Relaxed crystal structures

RbThSnP3 (Cmcm), relaxed in r2SCAN+rVV10:
{"group": "Cmcm", "cell": {"a": 4.227, "b": 15.23, "c": 11.194}, "sites": [["Rb", "4c", 0, 0.7421, 0.25], ["Th", "4a", 0, 0, 0], ["Sn", "4c", 0, 0.4575, 0.25], ["P", "8f", 0, 0.3759, 0.0609], ["P", "4c", 0, 0.0625, 0.25]]}

Ba2ThSn2P4 (P-3m1), relaxed in r2SCAN+rVV10:
{"group": "P-3m1", "cell": {"a": 4.242, "c": 16.404}, "sites": [["Th", "1a", 0, 0, 0], ["P", "2d", "1/3", "2/3", 0.0968], ["Ba", "2d", "2/3", "1/3", 0.2271], ["P", "2c", 0, 0, 0.3538], ["Sn", "2d", "1/3", "2/3", 0.4306]]}

LiThSnP3 (P-3m1), relaxed in r2SCAN+rVV10:
{"group": "P-3m1", "cell": {"a": 4.133, "c": 19.885}, "sites": [["Li", "2d", "2/3", "1/3", 0.0403], ["P", "2d", "1/3", "2/3", 0.0892], ["Th", "2c", 0, 0, 0.1713], ["P", "2d", "2/3", "1/3", 0.2507], ["Sn", "2d", "2/3", "1/3", 0.3759], ["P", "2d", "1/3", "2/3", 0.4278]]}

Rb2PtSn3 (P-62m), relaxed in r2SCAN+rVV10:
{"group": "P-62m", "cell": {"a": 7.71, "c": 4.202}, "sites": [["Pt", "1a", 0, 0, 0], ["Rb", "2c", "1/3", "2/3", 0], ["Sn", "3g", 0.225, 0, 0.5]]}

BaYSnP3 (Cmcm), relaxed in r2SCAN+rVV10:
{"group": "Cmcm", "cell": {"a": 4.131, "b": 14.371, "c": 10.811}, "sites": [["Ba", "4c", 0, 0.7482, 0.25], ["Y", "4a", 0, 0, 0], ["Sn", "4c", 0, 0.4645, 0.25], ["P", "8f", 0, 0.3677, 0.0626], ["P", "4c", 0, 0.0741, 0.25]]}

BaYSnP3 (Pnma), relaxed in r2SCAN+rVV10:
{"group": "Pnma", "cell": {"a": 10.959, "b": 4.114, "c": 14.385}, "sites": [["Ba", "4c", 0.2854, 0.25, 1.0004], ["Y", "4c", 0.0255, 0.25, 0.2412], ["Sn", "4c", 0.226, 0.25, 0.7185], ["P", "4c", 0.0365, 0.25, 0.6264], ["P", "4c", 0.4038, 0.25, 0.6139], ["P", "4c", 0.2747, 0.25, 0.3277]]}

BaSnAs2 (I-42d), relaxed in r2SCAN:
{"group": "I-42d", "cell": {"a": 7.7, "c": 8.593}, "sites": [["Sn", "4a", 0, 0, 0], ["Ba", "4b", 0, 0, 0.5], ["As", "8d", 0.1794, 0.25, 0.125]]}

Ba2SnP2Te (Pnma), relaxed in r2SCAN+rVV10:
{"group": "Pnma", "cell": {"a": 10.21, "b": 4.339, "c": 18.054}, "sites": [["Ba", "4c", 0.413, 0.25, 0.7064], ["Ba", "4c", 0.2262, 0.25, 0.4676], ["Sn", "4c", 0.3737, 0.25, 0.1282], ["Te", "4c", 0.3225, 0.25, 0.2839], ["P", "4c", 0.1537, 0.25, 0.0746], ["P", "4c", -0.0119, 0.25, 0.6045]]}

LiHfSnP3 (P-3m1), relaxed in r2SCAN+rVV10:
{"group": "P-3m1", "cell": {"a": 3.863, "c": 19.576}, "sites": [["Li", "2d", "2/3", "1/3", 0.0415], ["P", "2d", "1/3", "2/3", 0.0917], ["Hf", "2c", 0, 0, 0.1658], ["P", "2d", "2/3", "1/3", 0.2373], ["Sn", "2d", "2/3", "1/3", 0.3642], ["P", "2d", "1/3", "2/3", 0.4228]]}

NaSn2As3 (Cmc21), relaxed in r2SCAN+rVV10:
{"group": "Cmc2_1", "cell": {"a": 13.333, "b": 7.565, "c": 6.843}, "sites": [["Na", "4a", 0, 0.3997, 0], ["Sn", "8b", 0.163, 0.8549, 0.0532], ["As", "8b", 0.1742, 0.813, 0.436], ["As", "4a", 0, 0.24, 0.3795]]}
